Relaxed structures: Si0.6875Ge0.3125/Si0.40625Ge0.59375 on Si(110)

Each layer is strained to the substrate's lattice, and an alloy is one quasirandom cell.

A superlattice of the two layers (Ge58Si70), relaxed in r2SCAN:
128
Lattice="7.682 0 0 0 10.864 0 0 0 31.5093" pbc="T T T"
Si 1.939 4.07 0.935
Si 3.846 5.406 0.947
Si 5.743 4.057 0.981
Ge 7.677 5.445 0.97
Si 1.913 9.529 1.001
Si 5.771 9.505 0.981
Si 3.847 10.843 1.004
Si 7.678 10.857 0.977
Si 3.861 1.327 2.924
Si 7.663 1.347 2.883
Ge 1.921 2.716 2.902
Si 5.761 2.689 2.883
Si 0.007 6.813 2.932
Ge 3.835 6.809 2.869
Si 1.897 8.178 2.915
Si 5.786 8.165 2.912
Ge 5.803 4.062 4.832
Si 3.845 10.829 4.839
Ge 7.679 0.001 4.862
Si 1.885 4.084 4.856
Ge 3.821 5.432 4.858
Si 0.023 5.482 4.861
Si 1.937 9.483 4.865
Si 5.746 9.475 4.861
Ge 3.837 1.295 6.817
Ge 1.895 2.733 6.818
Ge 5.786 2.711 6.846
Si 0.002 6.816 6.8
Si 1.901 8.183 6.828
Si 5.784 8.177 6.82
Si 0.004 1.32 6.852
Ge 3.843 6.809 6.851
Si 1.937 4.087 8.771
Si 5.746 4.068 8.797
Si 3.844 5.413 8.777
Ge 7.68 5.461 8.779
Si 1.907 9.503 8.779
Si 5.777 9.499 8.77
Si 3.842 10.824 8.795
Si 0.002 10.859 8.78
Si 3.861 1.318 10.713
Si 7.663 1.343 10.697
Ge 1.922 2.709 10.714
Si 5.761 2.687 10.69
Si 0.005 6.821 10.743
Ge 3.839 6.813 10.698
Si 1.897 8.179 10.717
Si 5.787 8.173 10.714
Ge 5.805 4.056 12.642
Si 3.847 10.833 12.636
Ge 7.677 0.005 12.682
Si 1.883 4.084 12.661
Ge 3.823 5.425 12.683
Si 0.021 5.473 12.661
Si 1.935 9.494 12.661
Si 5.748 9.482 12.66
Ge 3.833 1.323 14.596
Ge 1.885 2.733 14.614
Si 0.006 6.806 14.596
Si 1.89 8.176 14.606
Si 5.793 8.161 14.597
Si 0.007 1.314 14.683
Ge 5.795 2.706 14.653
Ge 3.838 6.828 14.656
Si 0.006 0.029 16.642
Ge 1.909 4.065 16.637
Ge 5.773 4.08 16.648
Ge 0.006 5.527 16.622
Ge 1.878 9.455 16.628
Ge 5.803 9.479 16.588
Ge 3.835 10.848 16.61
Ge 3.835 5.487 16.674
Ge 3.85 1.305 18.64
Si 7.673 1.285 18.623
Ge 1.884 2.684 18.629
Ge 5.798 2.713 18.65
Si 0.019 6.812 18.631
Si 3.818 6.819 18.637
Si 1.913 8.155 18.64
Ge 5.766 8.168 18.643
Ge 1.906 4.048 20.628
Si 5.772 4.073 20.592
Ge 3.86 5.445 20.576
Ge 7.659 5.475 20.601
Si 1.911 9.506 20.562
Si 5.77 9.513 20.622
Si 0.003 10.847 20.576
Si 3.837 10.82 20.601
Ge 3.813 1.334 22.547
Ge 1.887 8.182 22.549
Ge 0.024 1.312 22.575
Si 1.913 2.717 22.584
Ge 5.765 2.74 22.555
Ge 3.869 6.816 22.576
Si 7.654 6.81 22.57
Si 5.793 8.184 22.557
Ge 3.842 0.005 24.573
Si 7.68 0.026 24.593
Ge 1.91 4.046 24.554
Ge 5.768 4.067 24.587
Ge 0.002 5.509 24.569
Ge 3.835 5.479 24.6
Ge 1.886 9.482 24.608
Ge 5.796 9.485 24.553
Ge 3.849 1.314 26.607
Si 7.673 1.288 26.564
Ge 1.883 2.691 26.571
Ge 5.8 2.715 26.599
Si 0.022 6.803 26.575
Si 3.815 6.814 26.565
Si 1.914 8.151 26.595
Ge 5.765 8.158 26.597
Si 5.772 4.079 28.538
Ge 3.86 5.451 28.507
Si 1.914 9.494 28.524
Si 0.005 10.842 28.513
Ge 1.909 4.049 28.576
Ge 7.661 5.484 28.556
Si 5.769 9.507 28.578
Si 3.836 10.815 28.559
Ge 0.022 1.32 30.499
Ge 3.818 1.307 30.525
Si 1.923 2.717 30.539
Ge 5.758 2.745 30.504
Ge 3.875 6.796 30.525
Si 7.651 6.821 30.528
Ge 1.898 8.188 30.529
Si 5.784 8.2 30.534
